Relaxed structures from a DFT study of interstitial O in a stack of amorphous Al2O3 between Mo(110) electrodes

They can include metastable forms and reference structures, such as a clean host or a free molecule. Learned potentials proposed many of the starting structures, and made any amorphous part.

A periodic cell (Al66Mo80O100), relaxed in r2SCAN:
246
Lattice="10.3305 0 0 -0.961 10.8722 0 0.2817 -0.5914 27.2371" pbc="T T T"
Mo 1.262 0.72 0.019
Mo 8.745 4.183 0.025
Mo 0.827 6.137 0.042
Mo 8.549 6.848 0.05
Mo 3.193 8.188 0
Mo 5.472 10.552 0.043
Mo 8.946 1.409 0.052
Mo 3.645 2.801 0.063
Mo 6.106 4.955 0.091
Mo 2.488 1.806 2.149
Mo 7.028 8.631 2.119
Mo 4.379 9.318 2.146
Mo 1.77 9.955 2.14
Mo 7.779 0.484 2.184
Mo 5.105 1.166 2.178
Mo -0.132 2.492 2.187
Mo 7.525 3.16 2.196
Mo 4.887 3.876 2.163
Mo 2.264 4.519 2.17
Mo -0.348 5.16 2.178
Mo 7.302 5.928 2.197
Mo 4.632 6.585 2.193
Mo 2.001 7.215 2.169
Mo -0.63 7.91 2.187
Mo -0.858 10.634 2.19
Mo 3.924 0.121 4.388
Mo 1.302 0.76 4.415
Mo 8.972 1.459 4.417
Mo 6.328 2.158 4.398
Mo 3.682 2.825 4.41
Mo 1.057 3.473 4.377
Mo 8.736 4.184 4.404
Mo 6.088 4.866 4.41
Mo 3.452 5.532 4.398
Mo 0.813 6.213 4.387
Mo 8.484 6.913 4.363
Mo 5.833 7.604 4.4
Mo 3.201 8.277 4.403
Mo 0.581 8.931 4.407
Mo 8.245 9.626 4.416
Mo 5.606 10.308 4.39
Mo 7.779 0.461 6.649
Mo 5.15 1.108 6.624
Mo -0.133 2.487 6.622
Mo 7.569 3.181 6.64
Mo 2.264 4.548 6.62
Mo -0.364 5.173 6.55
Mo 7.272 5.871 6.596
Mo 4.663 6.607 6.605
Mo 2.001 7.232 6.639
Mo -0.613 7.914 6.613
Mo 7.03 8.633 6.613
Mo 4.387 9.289 6.632
Mo -0.867 10.642 6.621
Mo 2.497 1.812 6.659
Mo 4.91 3.837 6.676
Mo 1.766 9.939 6.66
Mo 8.531 6.843 8.616
Mo 3.383 5.46 8.722
Mo 5.787 7.553 8.735
Mo 3.891 0.087 8.815
Mo 9.146 1.424 8.77
Mo 3.738 2.763 8.806
Mo 0.993 3.615 8.829
Mo 8.798 4.222 8.813
Mo 3.189 8.122 8.842
Mo 0.519 8.971 8.783
Mo 1.355 0.707 8.892
Mo 6.272 2.088 8.917
Mo 5.999 4.924 8.877
Mo 0.7 6.269 8.919
Mo 8.245 9.589 8.92
Mo 5.631 10.371 8.897
O 7.217 3.693 9.959
O 9.806 3.007 10.21
O 2.744 4.06 10.201
O 1.341 7.684 10.403
O 4.393 7.722 10.729
O 3.947 -0.214 11.035
Al 7.794 0.514 11.021
O 1.11 1.014 11.03
Al 8.319 7.69 11.019
Al 4.928 1.408 11.145
Al 4.404 9.494 11.127
Al 9.452 10.404 11.11
O 5.563 4.936 11.199
Al 5.362 6.573 11.635
Al 6.971 3.921 11.743
O 3.399 2.001 11.876
O 7.877 2.175 11.9
Al 2.649 3.551 11.888
Al 2.49 0.382 11.978
Al 9.71 3.126 12.027
O 6.974 7.212 12.054
Al 0.803 8.009 12.081
O 8.993 -0.258 12.212
O 8.599 4.599 12.205
O 0.467 9.72 12.152
O 9.535 7.268 12.357
O 1.011 3.858 12.468
O 5.779 1.041 12.763
O 4.023 9.373 12.914
O 4.911 6.893 13.346
O 6.271 3.52 13.389
O 3.282 4.179 13.433
Al 8.981 5.852 13.37
O 9.796 2.006 13.484
O 1.838 7.593 13.519
Al 7.231 2.001 13.594
O 2.969 0.233 13.738
Al 4.757 0.072 13.798
Al 6.624 7.39 13.81
Al 3.594 7.958 13.824
Al 7.932 10.386 13.959
Al 1.573 4.358 14.194
O 8.855 2.864 14.272
Al 4.782 3.765 14.316
O 0.107 5.596 14.321
O 7.051 8.941 14.273
O 7.625 6.11 14.526
O 7.687 0.649 14.667
O 9.467 10.536 14.936
Al 1.872 -0.101 15.085
Al 1.143 6.832 15.063
O 4.617 2.298 15.243
O 0.99 3.208 15.352
O 5.184 5.15 15.372
O 2.381 5.622 15.372
O 4.349 10.451 15.352
O 3.796 7.883 15.581
Al 9.571 3.352 15.895
O 1.653 9.36 15.882
Al 6.91 -0.099 16.122
Al 3.913 6.158 16.051
Al 6.819 5.375 16.169
O 2.072 1.178 16.271
O 7.901 3.906 16.345
Al 9.858 -0.022 16.618
Al 3.748 1.651 16.586
Al 3.494 9.466 16.635
O 0.436 7.104 16.683
O 7.443 9.915 16.731
O 9.761 1.756 16.94
Al 1.387 2.713 17.131
O 6.717 6.898 17.082
O 6.788 1.247 17.294
O 0.195 4.168 17.343
Al 0.831 8.694 17.397
O 5.18 9.536 17.546
O 4.234 0.291 17.564
O -0.278 10.055 17.615
O 3.137 2.911 17.73
Al 6.922 2.967 17.7
O 5.953 4.409 17.728
Al 6.711 8.536 17.653
O 4.006 6.24 17.751
Al 0.393 5.773 17.941
O 2.591 8.692 18.096
Al 5.715 0.318 18.632
Al 9.511 1.937 18.73
Al 5.29 5.582 18.87
O 8.252 3.163 18.952
O 1.73 6.217 19.016
Al 3.238 7.227 19.013
O 0.845 2.349 19.111
O 9.365 0.28 19.224
O 5.576 2.181 19.247
O 9.519 5.979 19.2
O 0.338 8.447 19.197
Al 3.99 2.98 19.279
O 7.336 8.571 19.328
Al -0.56 9.968 19.464
Al 2.195 9.68 19.646
Al 8.373 4.786 19.698
O 4.925 7.203 19.769
O 3.974 4.636 19.861
O 3.754 10.312 19.948
O 1.879 -0.048 20.06
O 6.922 0.287 20.05
O 6.713 5.347 20.077
Al 0.796 7.06 20.321
Al 7.394 10.139 20.392
Al 1.591 1.631 20.537
Al 6.445 7.617 20.644
O 2.339 8.19 20.6
O 3.264 2.138 20.693
Al 6.526 1.876 20.894
O 9.035 9.838 21.171
O 9.09 4.583 21.357
Al 3.228 5.055 21.429
Al 4.737 10.09 21.397
O 8.13 2.006 21.508
O 6.28 9.181 21.482
O 5.666 3.314 21.623
O -0.355 7.47 21.641
O 1.917 6.158 21.686
Al 6.182 5.004 21.937
O 0.582 2.055 21.981
O 7.288 6.638 22.011
Al 9.348 2.985 22.122
O 5.417 0.869 22.161
O 4.615 5.87 22.154
Al 8.998 6.154 22.167
Al 4.213 2.446 22.254
Al 2.632 7.74 22.372
O 3.897 8.979 22.507
O 2.946 3.752 22.579
Al -0.461 9.077 22.596
O 1.377 -0.277 23.437
O 1.218 8.315 23.5
Al 0.679 1.322 23.671
O 8.394 8.878 23.652
O 9.264 3.494 23.805
O 6.165 4.737 23.781
O 8.94 6.151 23.908
O 4.383 2.187 24.024
Al 4.776 5.992 23.968
O 5.842 7.424 24.034
O 5.752 10.242 23.993
Al 5.493 0.721 24.078
O 9.293 0.949 24.064
O 3.318 7.149 24.078
Al 7.59 7.317 24.132
Al 4.61 8.791 24.203
Al 7.483 10.282 24.244
Al 2.377 3.94 24.275
O 1.168 5.297 24.448
O 6.722 1.972 24.713
O 1.483 2.488 24.722
Al 1.509 9.821 24.715
O 3.311 10.259 24.699
Al 5.478 3.428 24.866
O 3.901 4.67 24.911
Al 9.748 4.874 24.911
Al 1.664 7.021 24.878
Al 8.465 2.356 24.973
O 7.75 7.426 25.941
O 4.923 8.475 26.031
O 7.516 10.147 26
Mo 1.289 2.798 27.048
Mo 4.162 -0.372 27.083
Mo 3.762 4.984 27.114
Mo 0.873 8.377 27.141
Mo 6.571 1.697 27.159
Mo 6.096 7.037 27.194
Mo 8.604 8.936 27.216

A periodic cell (Al66Mo80O100), relaxed in r2SCAN:
246
Lattice="10.3305 0 0 -0.961 10.8722 0 0.2817 -0.5914 27.2371" pbc="T T T"
Mo 1.262 0.727 0.029
Mo 8.744 4.188 0.028
Mo 0.827 6.142 0.05
Mo 3.193 8.193 0.004
Mo 5.469 10.551 0.045
Mo 8.939 1.416 0.059
Mo 3.645 2.81 0.07
Mo 6.107 4.961 0.094
Mo 8.551 6.853 0.056
Mo 7.031 8.636 2.125
Mo 1.77 9.961 2.146
Mo 7.781 0.494 2.189
Mo 5.106 1.176 2.179
Mo 2.484 1.814 2.159
Mo -0.135 2.505 2.199
Mo 7.525 3.172 2.205
Mo 4.888 3.886 2.172
Mo 2.264 4.53 2.182
Mo -0.349 5.169 2.194
Mo 7.304 5.934 2.208
Mo 4.636 6.593 2.201
Mo 2.003 7.222 2.18
Mo -0.628 7.916 2.2
Mo 4.382 9.323 2.154
Mo -0.859 10.642 2.196
Mo 3.926 0.131 4.391
Mo 1.301 0.774 4.418
Mo 8.971 1.475 4.424
Mo 6.331 2.176 4.404
Mo 3.683 2.84 4.415
Mo 1.053 3.489 4.401
Mo 8.734 4.204 4.433
Mo 6.095 4.879 4.428
Mo 3.453 5.544 4.416
Mo 0.812 6.223 4.413
Mo 8.484 6.924 4.391
Mo 5.842 7.606 4.416
Mo 3.203 8.284 4.414
Mo 0.582 8.936 4.417
Mo 8.25 9.633 4.423
Mo 5.611 10.317 4.394
Mo 7.782 0.491 6.641
Mo 5.155 1.121 6.607
Mo -0.124 2.512 6.649
Mo -0.371 5.201 6.608
Mo 4.667 6.618 6.627
Mo 7.039 8.653 6.64
Mo 4.391 9.298 6.626
Mo -0.88 10.65 6.614
Mo 2.504 1.823 6.656
Mo 7.579 3.204 6.667
Mo 4.916 3.854 6.685
Mo 2.271 4.561 6.651
Mo 7.292 5.903 6.664
Mo 2.007 7.239 6.66
Mo -0.628 7.918 6.666
Mo 1.772 9.942 6.656
Mo 8.515 6.928 8.749
Mo 3.931 0.091 8.801
Mo 9.163 1.429 8.819
Mo 3.761 2.768 8.801
Mo 3.385 5.448 8.769
Mo 5.781 7.591 8.763
Mo 0.515 8.995 8.807
Mo 1.398 0.707 8.857
Mo 6.27 2.103 8.904
Mo 0.963 3.641 8.889
Mo 8.808 4.234 8.89
Mo 6.006 4.944 8.904
Mo 0.72 6.264 8.905
Mo 3.188 8.118 8.86
Mo 8.273 9.644 8.886
Mo 5.625 10.379 8.861
O 7.192 3.662 9.969
O 9.799 2.952 10.234
O 2.726 3.988 10.232
O 1.331 7.73 10.394
O 4.412 7.741 10.74
O 1.451 1.097 10.82
O 4.005 -0.198 10.989
Al 7.714 0.483 11.011
Al 4.993 1.424 11.163
O 5.588 5.003 11.166
Al 4.432 9.508 11.163
Al 0.096 -0.01 11.313
Al 8.166 8.199 11.288
Al 6.987 3.974 11.738
Al 5.34 6.602 11.711
O 7.897 2.12 11.91
Al 2.582 3.444 11.912
O 7.889 9.95 11.928
Al 2.599 0.375 11.991
O 3.52 1.997 11.979
O 8.589 4.639 12.115
O 6.922 7.275 12.098
Al 0.758 8.093 12.067
O 0.465 9.819 12.066
Al 9.634 2.851 12.37
O 9.469 7.413 12.371
O 0.956 3.62 12.559
O 5.873 1.004 12.732
O 10.002 1.028 12.71
O 4.032 9.425 12.923
O 6.228 3.515 13.329
Al 8.943 5.878 13.294
O 3.235 4.201 13.398
O 4.895 6.94 13.408
O 1.814 7.672 13.501
Al 7.326 2.097 13.642
O 3.009 0.194 13.743
Al 3.571 8.029 13.843
Al 8.084 10.504 13.772
Al 4.807 0.179 13.853
Al 6.631 7.49 13.87
O 8.883 3.007 14.093
Al 1.531 4.356 14.178
O 0.116 5.636 14.203
Al 4.735 3.723 14.255
O 7.141 9.047 14.264
O 7.601 6.137 14.516
O 7.797 0.692 14.636
O 9.512 10.487 14.934
Al 1.119 6.85 15.019
Al 1.893 -0.115 15.076
O 4.592 2.175 15.108
O 0.961 3.166 15.296
O 2.344 5.624 15.345
O 4.43 10.406 15.341
O 5.144 5.072 15.36
O 3.785 7.874 15.591
Al 9.502 3.29 15.741
O 1.681 9.361 15.882
Al 3.89 6.135 16.013
Al 6.996 -0.12 16.056
Al 6.797 5.334 16.132
O 2.074 1.178 16.247
O 7.864 3.863 16.345
Al 3.746 1.641 16.549
Al 9.864 -0.067 16.577
Al 3.522 9.458 16.635
O 0.424 7.105 16.654
O 7.456 9.873 16.76
O 9.74 1.724 16.884
Al 1.359 2.716 17.073
O 6.672 6.845 17.096
O 6.806 1.216 17.259
O 0.177 4.16 17.278
Al 0.837 8.691 17.38
O 4.252 0.288 17.523
O 5.178 9.499 17.572
O -0.263 10.061 17.609
O 3.15 2.921 17.67
Al 6.922 2.936 17.696
O 5.916 4.353 17.731
O 3.994 6.221 17.715
Al 6.698 8.503 17.659
Al 0.396 5.752 17.899
O 2.59 8.688 18.092
Al 5.73 0.284 18.596
Al 9.513 1.92 18.672
Al 5.302 5.595 18.818
O 8.252 3.142 18.957
O 1.728 6.209 18.989
Al 3.236 7.212 18.977
O 0.846 2.34 19.06
O 9.368 0.279 19.231
O 5.588 2.151 19.223
Al 4.015 2.991 19.222
O 9.547 5.959 19.194
O 0.334 8.443 19.185
O 7.348 8.535 19.324
Al -0.556 9.97 19.449
Al 2.187 9.665 19.64
Al 8.381 4.779 19.674
O 4.915 7.198 19.741
O 3.99 4.638 19.836
O 3.746 10.306 19.928
O 6.923 0.258 20.041
O 1.881 -0.05 20.057
O 6.728 5.39 20.052
Al 0.781 7.043 20.291
Al 7.396 10.109 20.379
Al 1.596 1.639 20.493
O 3.269 2.156 20.648
Al 6.446 7.577 20.624
O 2.323 8.182 20.6
Al 6.534 1.855 20.867
O 9.036 9.82 21.163
O 9.072 4.566 21.349
Al 3.238 5.049 21.397
Al 4.738 10.07 21.367
O 8.113 1.974 21.543
O 6.274 9.146 21.467
O 5.681 3.307 21.593
O -0.353 7.449 21.637
O 1.92 6.141 21.675
Al 6.189 4.993 21.923
O 0.587 2.052 21.958
O 7.289 6.619 22.031
O 5.413 0.856 22.14
Al 9.342 2.967 22.106
O 4.623 5.862 22.14
Al 4.22 2.44 22.215
Al 9.001 6.134 22.164
Al 2.628 7.729 22.354
O 3.893 8.974 22.503
O 2.959 3.748 22.56
Al -0.464 9.062 22.581
O 1.377 -0.284 23.433
O 1.219 8.304 23.504
Al 0.685 1.32 23.648
O 8.397 8.869 23.652
O 9.274 3.483 23.796
O 6.16 4.721 23.775
O 8.949 6.139 23.911
Al 5.497 0.715 24.044
O 4.391 2.181 23.994
Al 4.774 5.979 23.952
O 5.84 7.41 24.045
O 5.756 10.234 23.989
O 9.305 0.941 24.073
O 3.32 7.138 24.072
Al 7.59 7.303 24.119
Al 2.384 3.93 24.248
Al 4.613 8.782 24.192
Al 7.489 10.274 24.241
O 1.175 5.285 24.454
O 6.721 1.959 24.723
O 1.489 2.482 24.712
Al 1.513 9.816 24.698
O 3.312 10.261 24.7
Al 5.471 3.415 24.852
O 3.899 4.659 24.913
Al 9.755 4.86 24.905
Al 1.669 7.012 24.87
Al 8.468 2.349 24.963
O 7.754 7.424 25.939
O 4.921 8.477 26.032
O 7.513 10.151 26.004
Mo 4.16 -0.363 27.08
Mo 1.286 2.804 27.053
Mo 3.761 4.99 27.118
Mo 0.874 8.382 27.146
Mo 6.567 1.703 27.16
Mo 6.099 7.042 27.195
Mo 8.601 8.938 27.221

A periodic cell (Al66Mo80O100), relaxed in r2SCAN:
246
Lattice="10.3305 0 0 -0.961 10.8722 0 0.2817 -0.5914 27.2371" pbc="T T T"
Mo 1.265 0.745 0.027
Mo 8.743 4.207 0.037
Mo 3.192 8.204 0.002
Mo 5.47 10.566 0.047
Mo 8.941 1.428 0.067
Mo 3.645 2.826 0.072
Mo 6.114 4.976 0.096
Mo 0.826 6.157 0.051
Mo 8.559 6.871 0.063
Mo 7.037 8.66 2.13
Mo 1.775 9.986 2.143
Mo 7.786 0.52 2.193
Mo 5.113 1.202 2.18
Mo 2.491 1.841 2.157
Mo -0.127 2.531 2.203
Mo 7.531 3.196 2.209
Mo 4.894 3.912 2.175
Mo 2.27 4.556 2.183
Mo -0.345 5.194 2.198
Mo 7.308 5.958 2.214
Mo 4.641 6.617 2.201
Mo 2.009 7.246 2.178
Mo -0.623 7.939 2.203
Mo 4.388 9.35 2.155
Mo -0.852 10.668 2.198
Mo 3.937 0.165 4.387
Mo 1.309 0.807 4.417
Mo 8.977 1.51 4.426
Mo 6.344 2.208 4.408
Mo 3.694 2.873 4.412
Mo 1.062 3.525 4.401
Mo 8.743 4.236 4.439
Mo 6.108 4.91 4.429
Mo 3.466 5.577 4.416
Mo 0.819 6.258 4.416
Mo 8.495 6.956 4.394
Mo 5.856 7.637 4.421
Mo 3.214 8.316 4.407
Mo 0.592 8.967 4.41
Mo 8.259 9.667 4.429
Mo 5.621 10.349 4.393
Mo 5.169 1.158 6.604
Mo 2.524 1.872 6.642
Mo 2.281 4.606 6.638
Mo -0.363 5.241 6.615
Mo 4.68 6.658 6.621
Mo 2.014 7.287 6.646
Mo 7.046 8.689 6.641
Mo 4.404 9.344 6.622
Mo 1.792 9.978 6.638
Mo -0.868 10.683 6.588
Mo 7.796 0.529 6.661
Mo -0.114 2.552 6.651
Mo 7.589 3.239 6.685
Mo 4.939 3.893 6.69
Mo 7.312 5.937 6.679
Mo -0.621 7.958 6.675
Mo 3.413 5.529 8.729
Mo 5.812 7.647 8.73
Mo 3.971 0.153 8.786
Mo 1.398 0.733 8.769
Mo 9.182 1.48 8.829
Mo 3.788 2.836 8.794
Mo 8.516 6.963 8.769
Mo 3.212 8.194 8.85
Mo 0.543 9.029 8.791
Mo 6.319 2.191 8.931
Mo 0.958 3.715 8.89
Mo 8.787 4.258 8.926
Mo 6.046 4.983 8.919
Mo 0.727 6.296 8.902
Mo 8.296 9.691 8.935
Mo 5.648 10.447 8.87
O 7.197 3.698 10.112
O 2.745 4.126 10.177
O 9.834 3.018 10.272
O 1.322 7.765 10.371
O 1.484 1.099 10.653
O 4.402 7.947 10.719
O 4.022 -0.049 10.968
Al 7.811 0.406 11.01
Al 5.017 1.549 11.163
O 5.565 5.188 11.159
Al 4.421 9.678 11.258
Al 8.212 8.371 11.364
Al 0.169 0.11 11.47
Al 5.333 6.805 11.645
O 3.493 2.184 11.816
Al 6.953 4.274 11.794
Al 2.596 0.542 11.946
Al 2.607 3.667 11.886
O 8.18 1.874 11.985
O 0.557 9.893 12.012
O 6.911 7.459 12.133
Al 0.814 8.16 12.072
O 8.607 4.725 12.179
O 8.034 10.129 12.245
Al 9.734 2.995 12.346
O 9.49 7.52 12.408
O 0.976 3.992 12.463
O 5.793 1.124 12.756
O 0.405 1.392 12.782
O 3.909 9.578 12.975
O 6.259 3.546 13.274
Al 9.009 5.989 13.347
O 4.828 6.984 13.324
O 3.264 4.258 13.434
O 1.876 7.641 13.413
Al 7.348 2.075 13.562
O 2.855 0.565 13.723
Al 3.555 8.113 13.846
Al 4.65 0.4 13.935
Al 6.505 7.417 13.913
Al 7.816 10.313 14.047
O 8.893 2.979 14.075
Al 1.537 4.552 14.169
Al 4.759 3.735 14.251
O 0.131 5.775 14.311
Al 1.261 1.201 14.442
O 7.59 6.143 14.491
O 6.83 8.969 14.486
O 7.64 0.686 14.647
O 10.308 -0.107 14.858
O 0.958 3.038 14.97
O 4.54 2.175 15.101
Al 1.171 7.102 15.141
O 5.192 5.087 15.333
O 2.349 5.732 15.378
O 4.258 10.484 15.377
O 4.024 7.877 15.553
Al 9.54 3.296 15.708
O 1.688 8.79 15.821
Al 3.938 6.157 15.996
Al 6.89 -0.156 16.091
Al 6.836 5.346 16.146
O 1.943 1.223 16.19
O 7.92 3.877 16.343
Al 3.656 1.52 16.518
Al 9.975 -0.056 16.585
Al 3.455 9.356 16.59
O 0.245 6.991 16.74
O 7.499 9.943 16.755
O 9.769 1.741 16.919
O 0.332 4.105 17.106
O 6.716 6.863 17.066
O 6.726 1.22 17.253
Al 1.357 2.612 17.264
Al 0.799 8.559 17.385
O 5.191 9.517 17.507
O 4.135 0.201 17.562
Al 6.938 2.93 17.643
Al 6.736 8.522 17.608
O -0.198 10.009 17.607
O 3.138 2.804 17.718
O 5.943 4.348 17.702
O 4.004 6.18 17.709
Al 0.395 5.666 17.894
O 2.59 8.631 18.117
Al 5.681 0.267 18.593
Al 9.466 1.858 18.704
Al 5.278 5.527 18.835
O 8.229 3.09 18.942
O 1.726 6.146 19.002
Al 3.229 7.158 18.972
O 0.806 2.317 19.1
O 9.383 0.219 19.223
O 9.553 5.8 19.19
O 0.298 8.36 19.199
O 5.55 2.102 19.259
Al 3.989 2.914 19.264
O 7.325 8.52 19.305
Al -0.552 9.898 19.445
Al 2.196 9.64 19.617
Al 8.341 4.704 19.701
O 3.968 4.576 19.84
O 4.9 7.141 19.751
O 3.751 10.269 19.937
O 6.923 0.234 20.021
O 1.87 -0.094 20.052
O 6.692 5.295 20.054
Al 0.796 6.998 20.31
Al 7.389 10.079 20.371
Al 1.569 1.578 20.533
Al 6.424 7.568 20.61
O 2.303 8.165 20.61
O 3.236 2.103 20.69
Al 6.518 1.818 20.868
O 9.031 9.779 21.163
O 9.016 4.522 21.382
Al 3.231 5.016 21.405
Al 4.734 10.045 21.377
O 8.113 1.936 21.518
O 6.268 9.127 21.464
O 5.668 3.269 21.613
O -0.36 7.403 21.644
O 1.922 6.116 21.683
Al 6.178 4.963 21.918
O 0.567 2.024 21.977
O 7.263 6.598 21.985
O 5.412 0.825 22.15
Al 9.316 2.931 22.134
O 4.612 5.831 22.144
Al 4.209 2.41 22.238
Al 8.962 6.11 22.161
Al 2.627 7.71 22.355
O 3.895 8.949 22.509
O 2.95 3.723 22.574
Al -0.463 9.029 22.58
O 1.377 -0.299 23.436
O 1.215 8.287 23.502
Al 0.686 1.303 23.668
O 8.397 8.858 23.658
O 9.263 3.469 23.815
O 6.157 4.701 23.775
O 8.916 6.124 23.909
O 4.391 2.157 24.011
Al 4.775 5.96 23.953
O 5.843 7.389 24.048
O 5.76 10.215 23.99
Al 5.501 0.695 24.054
O 9.301 0.935 24.075
O 3.321 7.123 24.078
Al 7.591 7.306 24.148
Al 4.615 8.764 24.197
Al 7.491 10.268 24.244
Al 2.375 3.926 24.259
O 1.164 5.281 24.453
O 6.724 1.945 24.729
O 1.485 2.474 24.724
Al 1.516 9.802 24.7
O 3.314 10.247 24.702
Al 5.472 3.398 24.855
O 3.897 4.644 24.92
Al 9.743 4.859 24.908
Al 1.668 7.005 24.874
Al 8.468 2.338 24.986
O 7.758 7.441 25.954
O 4.932 8.48 26.035
O 7.515 10.163 26.008
Mo 4.162 -0.349 27.08
Mo 1.285 2.819 27.06
Mo 3.757 5.007 27.121
Mo 0.876 8.402 27.145
Mo 6.567 1.718 27.166
Mo 6.099 7.058 27.205
Mo 8.605 8.959 27.229
